Relaxed structures from a DFT study of these cases:
- a single Ag adatom on bare TiN(100)
- a 2-atom Ag cluster on bare TiN(100)
- a 3-atom Ag cluster on bare TiN(100)
- a 4-atom Ag cluster on bare TiN(100)
- a 5-atom Ag cluster on bare TiN(100)
- a 6-atom Ag cluster on bare TiN(100)

They can include metastable forms and reference structures, such as a clean host or a free molecule. Learned potentials proposed many of the starting structures, and made any amorphous part.

A slab (Ag5N52Ti52), relaxed in PBEsol with the first 52 atoms held:
109
Lattice="10.77 0 0 0 10.77 0 0 0 24.9" pbc="T T F"
N 0 0 2
Ti 2.071 0.414 2
N 4.142 0.828 2
Ti 6.214 1.243 2
N 8.285 1.657 2
Ti 10.356 2.071 2
N 1.657 2.485 2
Ti 3.728 2.9 2
N 5.799 3.314 2
Ti 7.87 3.728 2
N 9.942 4.142 2
Ti 1.243 4.556 2
N 3.314 4.971 2
Ti 5.385 5.385 2
N 7.456 5.799 2
Ti 9.527 6.214 2
N 0.828 6.628 2
Ti 2.9 7.042 2
N 4.971 7.456 2
Ti 7.042 7.87 2
N 9.113 8.285 2
Ti 0.414 8.699 2
N 2.485 9.113 2
Ti 4.556 9.527 2
N 6.628 9.942 2
Ti 8.699 10.356 2
Ti 0 0 4.112
N 2.071 0.414 4.112
Ti 4.142 0.828 4.112
N 6.214 1.243 4.112
Ti 8.285 1.657 4.112
N 10.356 2.071 4.112
Ti 1.657 2.485 4.112
N 3.728 2.9 4.112
Ti 5.799 3.314 4.112
N 7.87 3.728 4.112
Ti 9.942 4.142 4.112
N 1.243 4.556 4.112
Ti 3.314 4.971 4.112
N 5.385 5.385 4.112
Ti 7.456 5.799 4.112
N 9.527 6.214 4.112
Ti 0.828 6.628 4.112
N 2.9 7.042 4.112
Ti 4.971 7.456 4.112
N 7.042 7.87 4.112
Ti 9.113 8.285 4.112
N 0.414 8.699 4.112
Ti 2.485 9.113 4.112
N 4.556 9.527 4.112
Ti 6.628 9.942 4.112
N 8.699 10.356 4.112
N 0.003 0.002 6.24
Ti 2.075 0.419 6.211
N 4.141 0.829 6.236
Ti 6.203 1.238 6.205
N 8.285 1.655 6.221
Ti 10.369 2.064 6.21
N 1.658 2.483 6.229
Ti 3.723 2.881 6.214
N 5.798 3.309 6.231
Ti 7.875 3.726 6.204
N 9.943 4.142 6.226
Ti 1.244 4.547 6.209
N 3.313 4.968 6.229
Ti 5.383 5.378 6.208
N 7.455 5.798 6.22
Ti 9.527 6.217 6.204
N 0.829 6.63 6.228
Ti 2.898 7.051 6.204
N 4.968 7.457 6.22
Ti 7.038 7.871 6.205
N 9.114 8.287 6.225
Ti 0.42 8.714 6.213
N 2.485 9.116 6.236
Ti 4.546 9.539 6.212
N 6.627 9.942 6.221
Ti 8.707 10.356 6.206
Ti 8.285 1.654 8.202
Ti 5.814 3.31 8.216
Ti 9.927 4.139 8.215
Ti 3.32 4.981 8.216
Ti 7.454 5.8 8.201
Ti 0.83 6.627 8.211
Ti 4.972 7.456 8.201
Ti 9.102 8.286 8.209
Ti 6.632 9.943 8.205
Ti 10.758 0.014 8.268
N 2.07 0.424 8.27
Ti 4.162 0.811 8.28
N 6.229 1.239 8.339
N 10.333 2.075 8.322
Ti 1.641 2.475 8.262
N 3.742 2.921 8.321
N 1.234 4.588 8.34
N 0.398 8.675 8.34
Ti 2.499 9.114 8.256
N 4.577 9.509 8.346
N 8.69 10.355 8.349
N 7.869 3.729 8.359
N 5.388 5.384 8.358
N 9.52 6.215 8.354
N 2.905 7.038 8.351
N 7.043 7.866 8.356
Ag 3.555 2.294 10.685
Ag 1.279 3.823 10.715
Ag 0.839 9.322 10.665
Ag 3.361 10.395 10.859
Ag 1.074 1.171 11.003

A slab (Ag5N52Ti52), relaxed in RPBE with the first 52 atoms held:
109
Lattice="10.77 0 0 0 10.77 0 0 0 24.9" pbc="T T F"
N 0 0 2
Ti 2.071 0.414 2
N 4.142 0.828 2
Ti 6.214 1.243 2
N 8.285 1.657 2
Ti 10.356 2.071 2
N 1.657 2.485 2
Ti 3.728 2.9 2
N 5.799 3.314 2
Ti 7.87 3.728 2
N 9.942 4.142 2
Ti 1.243 4.556 2
N 3.314 4.971 2
Ti 5.385 5.385 2
N 7.456 5.799 2
Ti 9.527 6.214 2
N 0.828 6.628 2
Ti 2.9 7.042 2
N 4.971 7.456 2
Ti 7.042 7.87 2
N 9.113 8.285 2
Ti 0.414 8.699 2
N 2.485 9.113 2
Ti 4.556 9.527 2
N 6.628 9.942 2
Ti 8.699 10.356 2
Ti 0 0 4.112
N 2.071 0.414 4.112
Ti 4.142 0.828 4.112
N 6.214 1.243 4.112
Ti 8.285 1.657 4.112
N 10.356 2.071 4.112
Ti 1.657 2.485 4.112
N 3.728 2.9 4.112
Ti 5.799 3.314 4.112
N 7.87 3.728 4.112
Ti 9.942 4.142 4.112
N 1.243 4.556 4.112
Ti 3.314 4.971 4.112
N 5.385 5.385 4.112
Ti 7.456 5.799 4.112
N 9.527 6.214 4.112
Ti 0.828 6.628 4.112
N 2.9 7.042 4.112
Ti 4.971 7.456 4.112
N 7.042 7.87 4.112
Ti 9.113 8.285 4.112
N 0.414 8.699 4.112
Ti 2.485 9.113 4.112
N 4.556 9.527 4.112
Ti 6.628 9.942 4.112
N 8.699 10.356 4.112
Ti 2.074 0.413 6.273
N 4.144 0.826 6.281
Ti 6.215 1.233 6.271
N 8.284 1.656 6.28
Ti 10.354 2.068 6.273
N 1.657 2.485 6.279
Ti 3.73 2.903 6.273
N 5.8 3.315 6.28
Ti 7.869 3.738 6.271
N 9.94 4.144 6.281
Ti 1.24 4.558 6.273
N 3.316 4.973 6.281
Ti 5.393 5.398 6.278
N 7.455 5.803 6.307
Ti 9.514 6.222 6.277
N 0.827 6.629 6.28
Ti 2.909 7.044 6.271
N 4.974 7.457 6.307
Ti 7.042 7.87 6.286
N 9.109 8.284 6.307
Ti 0.405 8.697 6.271
N 2.487 9.112 6.28
Ti 4.569 9.519 6.277
N 6.629 9.938 6.307
Ti 8.691 10.343 6.277
N 10.768 10.768 6.281
Ti 0.003 0.002 8.311
Ti 4.141 0.831 8.311
Ti 8.285 1.661 8.308
Ti 1.657 2.485 8.304
Ti 5.799 3.31 8.308
Ti 9.943 4.14 8.311
Ti 3.311 4.969 8.311
Ti 0.833 6.627 8.308
Ti 2.481 9.114 8.308
Ti 7.457 5.787 8.391
Ti 4.959 7.455 8.391
N 7.042 7.87 8.396
Ti 9.125 8.286 8.392
Ti 6.627 9.953 8.391
N 2.071 0.417 8.476
N 6.211 1.252 8.462
N 10.359 2.072 8.476
N 3.725 2.899 8.476
N 7.873 3.719 8.462
N 1.243 4.554 8.476
N 5.373 5.367 8.463
N 9.545 6.201 8.463
N 2.891 7.04 8.462
N 0.423 8.701 8.461
N 4.538 9.54 8.463
N 8.711 10.374 8.463
Ag 5.909 6.176 11.071
Ag 8.738 6.737 11.071
Ag 5.349 9.006 11.071
Ag 8.179 9.565 11.071
Ag 7.042 7.87 12.973

A slab (Ag5N52Ti52), relaxed in PBEsol with the first 52 atoms held:
109
Lattice="10.77 0 0 0 10.77 0 0 0 24.9" pbc="T T F"
N 0 0 2
Ti 2.071 0.414 2
N 4.142 0.828 2
Ti 6.214 1.243 2
N 8.285 1.657 2
Ti 10.356 2.071 2
N 1.657 2.485 2
Ti 3.728 2.9 2
N 5.799 3.314 2
Ti 7.87 3.728 2
N 9.942 4.142 2
Ti 1.243 4.556 2
N 3.314 4.971 2
Ti 5.385 5.385 2
N 7.456 5.799 2
Ti 9.527 6.214 2
N 0.828 6.628 2
Ti 2.9 7.042 2
N 4.971 7.456 2
Ti 7.042 7.87 2
N 9.113 8.285 2
Ti 0.414 8.699 2
N 2.485 9.113 2
Ti 4.556 9.527 2
N 6.628 9.942 2
Ti 8.699 10.356 2
Ti 0 0 4.112
N 2.071 0.414 4.112
Ti 4.142 0.828 4.112
N 6.214 1.243 4.112
Ti 8.285 1.657 4.112
N 10.356 2.071 4.112
Ti 1.657 2.485 4.112
N 3.728 2.9 4.112
Ti 5.799 3.314 4.112
N 7.87 3.728 4.112
Ti 9.942 4.142 4.112
N 1.243 4.556 4.112
Ti 3.314 4.971 4.112
N 5.385 5.385 4.112
Ti 7.456 5.799 4.112
N 9.527 6.214 4.112
Ti 0.828 6.628 4.112
N 2.9 7.042 4.112
Ti 4.971 7.456 4.112
N 7.042 7.87 4.112
Ti 9.113 8.285 4.112
N 0.414 8.699 4.112
Ti 2.485 9.113 4.112
N 4.556 9.527 4.112
Ti 6.628 9.942 4.112
N 8.699 10.356 4.112
Ti 2.075 0.414 6.206
N 4.144 0.827 6.224
Ti 6.214 1.235 6.202
N 8.284 1.656 6.222
Ti 10.355 2.068 6.206
N 1.657 2.485 6.221
Ti 3.729 2.903 6.205
N 5.8 3.315 6.222
Ti 7.87 3.735 6.202
N 9.94 4.144 6.223
Ti 1.239 4.557 6.205
N 3.315 4.972 6.224
Ti 5.391 5.396 6.214
N 7.455 5.801 6.233
Ti 9.516 6.22 6.213
N 0.827 6.628 6.222
Ti 2.907 7.043 6.202
N 4.973 7.457 6.232
Ti 7.042 7.87 6.209
N 9.111 8.284 6.233
Ti 0.407 8.698 6.202
N 2.487 9.112 6.222
Ti 4.568 9.521 6.213
N 6.629 9.94 6.233
Ti 8.693 10.345 6.213
N 10.769 10.768 6.224
Ti 0.005 0.004 8.208
Ti 4.138 0.834 8.208
Ti 8.285 1.666 8.205
Ti 1.657 2.485 8.2
Ti 5.799 3.305 8.205
Ti 9.946 4.137 8.208
Ti 3.308 4.967 8.208
Ti 7.46 5.777 8.25
Ti 0.837 6.627 8.205
Ti 4.949 7.453 8.249
Ti 9.135 8.288 8.25
Ti 2.476 9.113 8.205
Ti 6.625 9.964 8.25
N 6.21 1.256 8.339
N 7.874 3.715 8.339
N 2.887 7.039 8.339
N 7.042 7.87 8.261
N 0.427 8.702 8.339
N 2.07 0.418 8.355
N 10.36 2.072 8.355
N 3.724 2.898 8.355
N 1.244 4.553 8.355
N 5.372 5.367 8.375
N 9.545 6.2 8.374
N 4.538 9.54 8.374
N 8.712 10.374 8.374
Ag 5.921 6.193 10.651
Ag 8.716 6.751 10.654
Ag 5.364 8.99 10.651
Ag 8.159 9.545 10.654
Ag 7.036 7.869 12.386

A slab (Ag6N52Ti52), relaxed in r2SCAN+rVV10 with the first 52 atoms held:
110
Lattice="10.77 0 0 0 10.77 0 0 0 24.9" pbc="T T F"
N 0 0 2
Ti 2.071 0.414 2
N 4.142 0.828 2
Ti 6.214 1.243 2
N 8.285 1.657 2
Ti 10.356 2.071 2
N 1.657 2.485 2
Ti 3.728 2.9 2
N 5.799 3.314 2
Ti 7.87 3.728 2
N 9.942 4.142 2
Ti 1.243 4.556 2
N 3.314 4.971 2
Ti 5.385 5.385 2
N 7.456 5.799 2
Ti 9.527 6.214 2
N 0.828 6.628 2
Ti 2.9 7.042 2
N 4.971 7.456 2
Ti 7.042 7.87 2
N 9.113 8.285 2
Ti 0.414 8.699 2
N 2.485 9.113 2
Ti 4.556 9.527 2
N 6.628 9.942 2
Ti 8.699 10.356 2
Ti 0 0 4.112
N 2.071 0.414 4.112
Ti 4.142 0.828 4.112
N 6.214 1.243 4.112
Ti 8.285 1.657 4.112
N 10.356 2.071 4.112
Ti 1.657 2.485 4.112
N 3.728 2.9 4.112
Ti 5.799 3.314 4.112
N 7.87 3.728 4.112
Ti 9.942 4.142 4.112
N 1.243 4.556 4.112
Ti 3.314 4.971 4.112
N 5.385 5.385 4.112
Ti 7.456 5.799 4.112
N 9.527 6.214 4.112
Ti 0.828 6.628 4.112
N 2.9 7.042 4.112
Ti 4.971 7.456 4.112
N 7.042 7.87 4.112
Ti 9.113 8.285 4.112
N 0.414 8.699 4.112
Ti 2.485 9.113 4.112
N 4.556 9.527 4.112
Ti 6.628 9.942 4.112
N 8.699 10.356 4.112
N 0.001 0 6.241
Ti 2.07 0.42 6.227
N 4.141 0.83 6.243
Ti 6.212 1.249 6.227
N 8.285 1.66 6.248
Ti 10.361 2.084 6.23
Ti 3.715 2.909 6.231
N 5.799 3.318 6.247
Ti 7.879 3.744 6.236
Ti 1.235 4.562 6.23
Ti 5.385 5.386 6.231
Ti 9.535 6.207 6.234
Ti 2.892 7.029 6.234
N 4.97 7.453 6.247
Ti 7.051 7.857 6.231
Ti 0.414 8.685 6.229
N 2.485 9.111 6.243
Ti 4.557 9.522 6.227
N 6.629 9.94 6.242
Ti 8.702 10.353 6.224
N 1.656 2.488 6.263
N 9.942 4.144 6.252
N 3.311 4.971 6.258
N 7.457 5.799 6.252
N 0.827 6.626 6.257
N 9.115 8.282 6.261
Ti 0.004 0.001 8.241
Ti 4.142 0.824 8.243
Ti 5.796 3.322 8.25
Ti 2.484 9.114 8.245
Ti 6.629 9.941 8.239
Ti 8.29 1.647 8.252
N 10.355 2.049 8.344
Ti 1.653 2.478 8.309
N 3.748 2.88 8.348
Ti 9.952 4.123 8.314
N 1.237 4.559 8.293
Ti 3.309 4.975 8.31
Ti 7.449 5.812 8.318
N 9.522 6.211 8.311
Ti 0.832 6.646 8.331
Ti 4.97 7.452 8.253
Ti 9.114 8.293 8.284
N 2.073 0.411 8.388
N 6.212 1.239 8.387
N 7.851 3.709 8.369
N 5.377 5.384 8.363
N 2.913 7.06 8.372
N 7.034 7.893 8.353
N 0.42 8.715 8.358
N 4.56 9.53 8.388
N 8.699 10.356 8.393
Ag 3.087 3.544 10.835
Ag 8.469 4.195 10.81
Ag 10.069 6.427 10.832
Ag 1.979 6.05 10.923
Ag 0.374 3.793 10.973
Ag 7.323 6.659 11.007

A slab (Ag6N52Ti52), relaxed in r2SCAN+rVV10 with the first 52 atoms held:
110
Lattice="10.77 0 0 0 10.77 0 0 0 24.9" pbc="T T F"
N 0 0 2
Ti 2.071 0.414 2
N 4.142 0.828 2
Ti 6.214 1.243 2
N 8.285 1.657 2
Ti 10.356 2.071 2
N 1.657 2.485 2
Ti 3.728 2.9 2
N 5.799 3.314 2
Ti 7.87 3.728 2
N 9.942 4.142 2
Ti 1.243 4.556 2
N 3.314 4.971 2
Ti 5.385 5.385 2
N 7.456 5.799 2
Ti 9.527 6.214 2
N 0.828 6.628 2
Ti 2.9 7.042 2
N 4.971 7.456 2
Ti 7.042 7.87 2
N 9.113 8.285 2
Ti 0.414 8.699 2
N 2.485 9.113 2
Ti 4.556 9.527 2
N 6.628 9.942 2
Ti 8.699 10.356 2
Ti 0 0 4.112
N 2.071 0.414 4.112
Ti 4.142 0.828 4.112
N 6.214 1.243 4.112
Ti 8.285 1.657 4.112
N 10.356 2.071 4.112
Ti 1.657 2.485 4.112
N 3.728 2.9 4.112
Ti 5.799 3.314 4.112
N 7.87 3.728 4.112
Ti 9.942 4.142 4.112
N 1.243 4.556 4.112
Ti 3.314 4.971 4.112
N 5.385 5.385 4.112
Ti 7.456 5.799 4.112
N 9.527 6.214 4.112
Ti 0.828 6.628 4.112
N 2.9 7.042 4.112
Ti 4.971 7.456 4.112
N 7.042 7.87 4.112
Ti 9.113 8.285 4.112
N 0.414 8.699 4.112
Ti 2.485 9.113 4.112
N 4.556 9.527 4.112
Ti 6.628 9.942 4.112
N 8.699 10.356 4.112
Ti 2.062 0.4 6.233
N 4.142 0.826 6.245
Ti 6.226 1.233 6.231
Ti 10.352 2.058 6.231
N 1.656 2.483 6.244
Ti 3.729 2.895 6.226
N 5.801 3.313 6.244
Ti 7.874 3.722 6.227
N 9.941 4.142 6.242
Ti 1.239 4.563 6.227
N 3.312 4.972 6.244
Ti 5.384 5.39 6.226
N 7.457 5.801 6.244
Ti 9.531 6.227 6.232
Ti 2.886 7.051 6.231
N 4.971 7.459 6.245
Ti 7.051 7.885 6.234
Ti 0.405 8.703 6.233
Ti 4.556 9.527 6.23
Ti 8.708 10.351 6.233
N 8.287 1.654 6.265
N 0.826 6.631 6.265
N 9.114 8.286 6.255
N 2.483 9.113 6.255
N 6.629 9.941 6.254
N -0.001 10.769 6.255
Ti 4.14 0.825 8.249
Ti 1.653 2.489 8.246
Ti 5.801 3.317 8.242
Ti 9.942 4.142 8.243
Ti 3.312 4.967 8.243
Ti 7.461 5.795 8.247
Ti 4.972 7.461 8.249
Ti 0.004 0.015 8.325
N 6.196 1.263 8.35
Ti 8.29 1.661 8.303
Ti 0.821 6.624 8.306
N 2.919 7.022 8.349
Ti 9.112 8.271 8.323
N 0.411 8.703 8.297
Ti 2.49 9.113 8.306
Ti 6.621 9.944 8.309
N 8.701 10.351 8.299
N 2.087 0.434 8.372
N 10.361 2.09 8.357
N 3.729 2.903 8.389
N 7.869 3.73 8.392
N 1.244 4.555 8.391
N 5.383 5.382 8.389
N 9.523 6.193 8.356
N 7.025 7.851 8.373
N 4.556 9.527 8.369
Ag 2.305 7.73 10.84
Ag 9.458 0.062 10.923
Ag 6.759 0.48 10.863
Ag 10.379 8.141 10.944
Ag 7.728 8.691 10.868
Ag 1.34 10.291 10.883

A slab (Ag6N52Ti52), relaxed in r2SCAN+rVV10 with the first 52 atoms held:
110
Lattice="10.77 0 0 0 10.77 0 0 0 24.9" pbc="T T F"
N 0 0 2
Ti 2.071 0.414 2
N 4.142 0.828 2
Ti 6.214 1.243 2
N 8.285 1.657 2
Ti 10.356 2.071 2
N 1.657 2.485 2
Ti 3.728 2.9 2
N 5.799 3.314 2
Ti 7.87 3.728 2
N 9.942 4.142 2
Ti 1.243 4.556 2
N 3.314 4.971 2
Ti 5.385 5.385 2
N 7.456 5.799 2
Ti 9.527 6.214 2
N 0.828 6.628 2
Ti 2.9 7.042 2
N 4.971 7.456 2
Ti 7.042 7.87 2
N 9.113 8.285 2
Ti 0.414 8.699 2
N 2.485 9.113 2
Ti 4.556 9.527 2
N 6.628 9.942 2
Ti 8.699 10.356 2
Ti 0 0 4.112
N 2.071 0.414 4.112
Ti 4.142 0.828 4.112
N 6.214 1.243 4.112
Ti 8.285 1.657 4.112
N 10.356 2.071 4.112
Ti 1.657 2.485 4.112
N 3.728 2.9 4.112
Ti 5.799 3.314 4.112
N 7.87 3.728 4.112
Ti 9.942 4.142 4.112
N 1.243 4.556 4.112
Ti 3.314 4.971 4.112
N 5.385 5.385 4.112
Ti 7.456 5.799 4.112
N 9.527 6.214 4.112
Ti 0.828 6.628 4.112
N 2.9 7.042 4.112
Ti 4.971 7.456 4.112
N 7.042 7.87 4.112
Ti 9.113 8.285 4.112
N 0.414 8.699 4.112
Ti 2.485 9.113 4.112
N 4.556 9.527 4.112
Ti 6.628 9.942 4.112
N 8.699 10.356 4.112
Ti 2.077 0.415 6.224
Ti 6.215 1.24 6.241
Ti 10.353 2.072 6.23
N 1.656 2.485 6.241
Ti 3.728 2.902 6.226
Ti 7.87 3.737 6.226
N 9.938 4.144 6.243
Ti 1.238 4.555 6.226
N 3.314 4.97 6.241
Ti 5.391 5.39 6.234
Ti 9.518 6.215 6.235
N 0.827 6.626 6.239
Ti 2.904 7.039 6.222
N 4.97 7.456 6.246
Ti 7.042 7.871 6.229
N 9.114 8.284 6.247
Ti 0.41 8.695 6.216
Ti 4.564 9.524 6.227
N 6.629 9.941 6.241
Ti 8.696 10.349 6.228
N 0 -0.001 6.252
N 4.145 0.829 6.257
N 8.284 1.658 6.256
N 5.801 3.315 6.25
N 7.455 5.801 6.263
N 2.486 9.112 6.251
Ti 1.653 2.486 8.241
Ti 9.943 4.146 8.246
Ti 3.307 4.968 8.242
Ti 0.835 6.626 8.24
Ti 0.023 0.006 8.254
Ti 4.127 0.839 8.271
Ti 8.293 1.673 8.266
Ti 5.799 3.325 8.253
Ti 7.455 5.806 8.302
Ti 4.957 7.437 8.282
N 7.037 7.888 8.311
Ti 9.136 8.269 8.283
Ti 2.463 9.107 8.254
N 4.552 9.532 8.334
Ti 6.631 9.911 8.266
N 8.709 10.367 8.342
N 2.071 0.416 8.391
N 6.21 1.27 8.391
N 10.359 2.073 8.391
N 3.723 2.901 8.39
N 7.873 3.727 8.389
N 1.243 4.554 8.389
N 5.372 5.373 8.397
N 9.543 6.203 8.394
N 2.883 7.03 8.36
N 0.431 8.694 8.365
Ag 4.53 9.075 10.673
Ag 8.789 9.947 10.663
Ag 6.303 0.472 10.794
Ag 5.845 6.581 10.876
Ag 8.583 7.146 10.877
Ag 6.802 8.846 12.041

A slab (Ag6N52Ti52), relaxed in r2SCAN+rVV10 with the first 52 atoms held:
110
Lattice="10.77 0 0 0 10.77 0 0 0 24.9" pbc="T T F"
N 0 0 2
Ti 2.071 0.414 2
N 4.142 0.828 2
Ti 6.214 1.243 2
N 8.285 1.657 2
Ti 10.356 2.071 2
N 1.657 2.485 2
Ti 3.728 2.9 2
N 5.799 3.314 2
Ti 7.87 3.728 2
N 9.942 4.142 2
Ti 1.243 4.556 2
N 3.314 4.971 2
Ti 5.385 5.385 2
N 7.456 5.799 2
Ti 9.527 6.214 2
N 0.828 6.628 2
Ti 2.9 7.042 2
N 4.971 7.456 2
Ti 7.042 7.87 2
N 9.113 8.285 2
Ti 0.414 8.699 2
N 2.485 9.113 2
Ti 4.556 9.527 2
N 6.628 9.942 2
Ti 8.699 10.356 2
Ti 0 0 4.112
N 2.071 0.414 4.112
Ti 4.142 0.828 4.112
N 6.214 1.243 4.112
Ti 8.285 1.657 4.112
N 10.356 2.071 4.112
Ti 1.657 2.485 4.112
N 3.728 2.9 4.112
Ti 5.799 3.314 4.112
N 7.87 3.728 4.112
Ti 9.942 4.142 4.112
N 1.243 4.556 4.112
Ti 3.314 4.971 4.112
N 5.385 5.385 4.112
Ti 7.456 5.799 4.112
N 9.527 6.214 4.112
Ti 0.828 6.628 4.112
N 2.9 7.042 4.112
Ti 4.971 7.456 4.112
N 7.042 7.87 4.112
Ti 9.113 8.285 4.112
N 0.414 8.699 4.112
Ti 2.485 9.113 4.112
N 4.556 9.527 4.112
Ti 6.628 9.942 4.112
N 8.699 10.356 4.112
N 0 0 6.247
Ti 2.066 0.418 6.222
N 4.144 0.83 6.239
Ti 6.222 1.242 6.235
Ti 10.35 2.065 6.234
N 1.657 2.486 6.24
Ti 3.733 2.901 6.226
N 5.803 3.312 6.243
Ti 7.871 3.719 6.226
N 9.94 4.141 6.25
Ti 1.244 4.554 6.226
N 3.315 4.971 6.241
Ti 5.388 5.384 6.23
Ti 9.525 6.216 6.24
Ti 2.894 7.041 6.223
Ti 7.045 7.877 6.227
N 9.112 8.286 6.24
Ti 0.407 8.703 6.227
Ti 4.561 9.532 6.217
N 6.627 9.942 6.247
Ti 8.698 10.355 6.229
N 8.286 1.655 6.264
N 7.456 5.798 6.257
N 0.826 6.627 6.257
N 4.97 7.457 6.252
N 2.484 9.114 6.25
Ti 4.136 0.83 8.24
Ti 1.663 2.489 8.242
Ti 5.798 3.31 8.246
Ti 3.319 4.97 8.241
Ti 0.015 0.023 8.284
Ti 8.285 1.649 8.302
Ti 9.942 4.13 8.253
Ti 7.446 5.782 8.269
Ti 0.843 6.615 8.269
Ti 4.948 7.45 8.256
N 7.034 7.862 8.339
Ti 9.106 8.316 8.264
N 0.422 8.694 8.337
Ti 2.508 9.119 8.252
Ti 6.605 9.957 8.283
N 8.703 10.338 8.312
N 2.087 0.425 8.362
N 6.198 1.253 8.393
N 10.37 2.083 8.395
N 3.729 2.903 8.389
N 7.868 3.729 8.39
N 1.247 4.555 8.39
N 5.381 5.383 8.391
N 9.532 6.185 8.39
N 2.9 7.04 8.391
N 4.539 9.532 8.365
Ag 6.914 8.245 10.665
Ag 0.393 9.106 10.663
Ag 9.389 6.94 10.78
Ag 7.136 0.271 10.896
Ag 9.871 0.825 10.893
Ag 8.907 9.324 12.056

A slab (Ag6N52Ti52), relaxed in RPBE with the first 52 atoms held:
110
Lattice="10.77 0 0 0 10.77 0 0 0 24.9" pbc="T T F"
N 0 0 2
Ti 2.071 0.414 2
N 4.142 0.828 2
Ti 6.214 1.243 2
N 8.285 1.657 2
Ti 10.356 2.071 2
N 1.657 2.485 2
Ti 3.728 2.9 2
N 5.799 3.314 2
Ti 7.87 3.728 2
N 9.942 4.142 2
Ti 1.243 4.556 2
N 3.314 4.971 2
Ti 5.385 5.385 2
N 7.456 5.799 2
Ti 9.527 6.214 2
N 0.828 6.628 2
Ti 2.9 7.042 2
N 4.971 7.456 2
Ti 7.042 7.87 2
N 9.113 8.285 2
Ti 0.414 8.699 2
N 2.485 9.113 2
Ti 4.556 9.527 2
N 6.628 9.942 2
Ti 8.699 10.356 2
Ti 0 0 4.112
N 2.071 0.414 4.112
Ti 4.142 0.828 4.112
N 6.214 1.243 4.112
Ti 8.285 1.657 4.112
N 10.356 2.071 4.112
Ti 1.657 2.485 4.112
N 3.728 2.9 4.112
Ti 5.799 3.314 4.112
N 7.87 3.728 4.112
Ti 9.942 4.142 4.112
N 1.243 4.556 4.112
Ti 3.314 4.971 4.112
N 5.385 5.385 4.112
Ti 7.456 5.799 4.112
N 9.527 6.214 4.112
Ti 0.828 6.628 4.112
N 2.9 7.042 4.112
Ti 4.971 7.456 4.112
N 7.042 7.87 4.112
Ti 9.113 8.285 4.112
N 0.414 8.699 4.112
Ti 2.485 9.113 4.112
N 4.556 9.527 4.112
Ti 6.628 9.942 4.112
N 8.699 10.356 4.112
Ti 2.064 0.401 6.286
N 4.142 0.825 6.289
Ti 6.223 1.23 6.281
N 8.285 1.653 6.297
Ti 10.355 2.058 6.274
N 1.657 2.483 6.284
Ti 3.731 2.894 6.277
N 5.8 3.311 6.282
Ti 7.869 3.726 6.268
N 9.941 4.142 6.277
Ti 1.244 4.559 6.268
N 3.313 4.974 6.282
Ti 5.382 5.391 6.277
N 7.456 5.802 6.284
Ti 9.528 6.227 6.273
N 0.828 6.632 6.297
Ti 2.89 7.055 6.281
N 4.971 7.459 6.288
Ti 7.049 7.883 6.287
N 9.115 8.286 6.299
Ti 0.409 8.708 6.283
N 2.484 9.115 6.299
Ti 4.556 9.527 6.275
N 6.63 9.94 6.3
Ti 8.704 10.347 6.283
N 10.768 10.769 6.3
Ti 4.147 0.819 8.326
Ti 8.283 1.669 8.344
Ti 1.657 2.49 8.314
Ti 5.797 3.311 8.31
Ti 9.941 4.142 8.301
Ti 3.316 4.973 8.309
Ti 7.456 5.794 8.315
Ti 0.83 6.616 8.344
Ti 4.966 7.466 8.326
Ti 10.761 0.024 8.404
N 2.081 0.432 8.436
N 10.355 2.091 8.431
N 9.528 6.193 8.43
N 7.031 7.853 8.436
Ti 9.122 8.261 8.402
N 0.419 8.703 8.417
Ti 2.478 9.114 8.398
N 4.556 9.527 8.404
Ti 6.635 9.941 8.4
N 8.694 10.352 8.417
N 6.209 1.255 8.454
N 3.729 2.902 8.48
N 7.87 3.728 8.48
N 1.243 4.556 8.48
N 5.384 5.383 8.48
N 2.904 7.029 8.455
Ag 0.266 8.448 11.076
Ag 8.831 10.617 11.084
Ag 0.776 0.386 11.319
Ag 8.318 7.907 11.308
Ag 3.07 9.343 11.355
Ag 6.029 9.726 11.351
